Relaxed point defects in Sr3BSbO3 (P63/mmc)

Each is one defect in a periodic cell, named by the atoms that it adds and removes. Nearby atoms may have rearranged, and its site needn't be the most stable one. Unless it was free, the lattice is the bulk crystal's, which may come from another functional.

N in place of one O atom (B8NO23Sb8Sr24, charge -1), relaxed in r2SCAN:
64
Lattice="10.6888 0 0 5.3444 9.2567 0 0 0 13.6724" pbc="T T T"
Sr 2.651 1.551 1.536
Sr 8.035 1.555 1.534
Sr 5.345 6.15 1.549
Sr 10.684 6.122 1.563
Sr 10.686 0.018 3.417
O 9.486 2.309 3.417
O 11.883 2.308 3.417
O 4.144 2.389 3.416
O 6.54 2.389 3.417
B 5.342 3.086 3.416
B 10.685 3.087 3.416
O 5.342 4.466 3.416
N 10.686 4.491 3.415
Sr 8.111 4.613 3.416
Sr 13.265 4.614 3.417
O 6.814 7.023 3.417
O 14.559 7.025 3.416
O 9.21 7.067 3.417
O 12.164 7.069 3.416
B 8.005 7.731 3.416
B 13.369 7.734 3.416
O 7.994 9.114 3.416
O 13.377 9.118 3.415
Sr 10.685 9.253 3.416
Sr 2.651 1.55 5.296
Sr 8.032 1.553 5.299
Sr 10.684 6.12 5.267
Sr 5.344 6.15 5.283
Sb 5.341 0.018 6.842
Sb 2.693 4.628 6.867
Sb 7.992 4.628 6.861
Sb 5.346 9.25 6.853
Sr 5.35 3.082 8.349
Sr 10.688 3.094 8.348
Sr 8.026 7.714 8.346
Sr 13.354 7.717 8.348
Sr 0 0.001 10.25
Sr 5.346 0.004 10.25
Sr 8.017 4.63 10.25
O 2.674 0.16 10.253
O 8.019 0.16 10.253
B 2.675 1.545 10.252
B 8.018 1.545 10.252
O 1.475 2.237 10.252
O 3.874 2.238 10.252
O 6.819 2.238 10.252
O 9.218 2.237 10.253
Sr 2.676 4.63 10.252
O 5.347 4.789 10.252
O 10.691 4.789 10.253
B 5.346 6.174 10.252
B 10.689 6.174 10.253
O 4.147 6.867 10.253
O 6.546 6.867 10.253
O 9.491 6.868 10.253
O 11.889 6.866 10.253
Sr 5.348 3.086 12.155
Sr 10.689 3.095 12.157
Sr 8.026 7.716 12.16
Sr 13.353 7.717 12.158
Sb 2.697 4.631 13.638
Sb 7.99 4.627 13.64
Sb 5.344 0.012 13.659
Sb 5.342 9.248 13.65

N in place of one O atom (B8NO23Sb8Sr24, charge +1), loosely relaxed in r2SCAN:
64
Lattice="10.6888 0 0 5.3444 9.2567 0 0 0 13.6724" pbc="T T T"
Sb 0.013 0.011 0.045
Sb 5.324 0.015 0.029
Sr 7.984 1.606 1.428
Sr 10.813 6.111 1.365
Sr 5.257 6.177 1.417
Sr 2.645 1.653 1.457
Sr 5.477 0.065 3.418
Sr 10.452 0.181 3.418
O 11.819 2.321 3.417
O 4.059 2.39 3.417
O 6.445 2.364 3.417
O 9.413 2.499 3.417
B 5.251 3.081 3.417
B 10.661 3.122 3.416
O 5.264 4.471 3.417
Sr 7.781 4.462 3.418
N 10.922 4.542 3.417
Sr 13.39 4.712 3.418
O 9.815 5.524 3.416
O 6.864 6.907 3.416
O 12.168 7.116 3.417
O 14.578 7.101 3.417
B 13.365 7.787 3.417
B 7.654 7.886 3.417
O 8.276 8.977 3.416
O 13.363 9.184 3.417
Sr 7.981 1.605 5.405
Sr 2.647 1.653 5.376
Sr 5.257 6.177 5.415
Sr 10.814 6.112 5.47
Sb 0.015 0.012 6.788
Sb 5.326 0.016 6.805
Sb 7.99 4.671 6.831
Sb 2.712 4.628 6.888
Sr 5.356 3.097 8.381
Sr 10.685 3.111 8.373
Sr 8.018 7.735 8.357
Sr 13.361 7.738 8.375
Sr 0.024 0.01 10.252
Sr 5.335 0.014 10.253
O 2.668 0.174 10.254
O 8.031 0.172 10.253
B 2.67 1.56 10.253
B 8.027 1.558 10.252
O 3.872 2.247 10.253
O 6.829 2.247 10.252
O 9.227 2.249 10.253
O 1.469 2.251 10.253
Sr 2.691 4.645 10.251
Sr 8.012 4.663 10.252
O 5.351 4.809 10.254
O 10.693 4.804 10.253
B 5.348 6.193 10.253
B 10.69 6.189 10.253
O 4.152 6.893 10.253
O 6.545 6.891 10.254
O 9.493 6.886 10.253
O 11.889 6.882 10.253
Sr 5.354 3.101 12.126
Sr 10.685 3.112 12.136
Sr 13.359 7.738 12.134
Sr 8.018 7.738 12.15
Sb 2.716 4.629 13.624
Sb 7.99 4.669 13.671

N in place of one O atom (B8NO23Sb8Sr24, atomic moments summing to 0.6 μB), relaxed in r2SCAN:
64
Lattice="10.6888 0 0 5.3444 9.2567 0 0 0 13.6724" pbc="T T T"
Sr 2.669 1.533 1.523
Sr 8.019 1.536 1.524
Sr 5.35 6.168 1.516
Sr 10.689 6.192 1.506
O 9.482 2.327 3.416
O 11.896 2.326 3.417
O 4.145 2.393 3.416
O 6.541 2.392 3.417
B 10.69 3.024 3.415
B 5.344 3.085 3.416
N 10.678 4.446 3.414
O 5.342 4.472 3.416
Sr 2.684 4.63 3.415
Sr 8.004 4.636 3.417
O 6.815 7.018 3.417
O 9.214 7.03 3.417
O 12.16 7.028 3.417
O 14.559 7.015 3.415
B 8.015 7.715 3.416
B 13.36 7.714 3.416
O 8.012 9.099 3.416
O 13.358 9.097 3.416
Sr 5.343 9.246 3.418
Sr 10.685 9.253 3.417
Sr 2.666 1.538 5.307
Sr 8.017 1.538 5.308
Sr 5.344 6.17 5.319
Sr 10.683 6.197 5.329
Sb 5.342 0.016 6.85
Sb 2.678 4.632 6.836
Sb 8.007 4.63 6.835
Sb 5.344 9.249 6.838
Sr 5.349 3.086 8.349
Sr 8.015 7.714 8.35
Sr 10.686 3.09 8.352
Sr 13.365 7.718 8.354
Sr 0.001 0.003 10.251
Sr 5.348 0.005 10.253
O 2.677 0.163 10.252
O 8.016 0.164 10.252
B 2.673 1.548 10.252
B 8.016 1.549 10.252
O 1.475 2.243 10.252
O 3.873 2.24 10.252
O 6.818 2.243 10.252
O 9.215 2.243 10.252
Sr 8.017 4.638 10.253
Sr 13.364 4.639 10.253
O 5.347 4.79 10.252
O 10.691 4.791 10.252
B 5.345 6.175 10.252
B 10.687 6.176 10.252
O 4.147 6.87 10.252
O 6.545 6.868 10.252
O 9.49 6.872 10.253
O 11.887 6.869 10.252
Sr 5.344 3.089 12.156
Sr 10.685 3.094 12.152
Sr 8.014 7.719 12.155
Sr 13.36 7.722 12.151
Sb 5.342 0.014 13.656
Sb 2.686 4.636 13.669
Sb 8.006 4.631 13.664
Sb 5.342 9.248 13.664
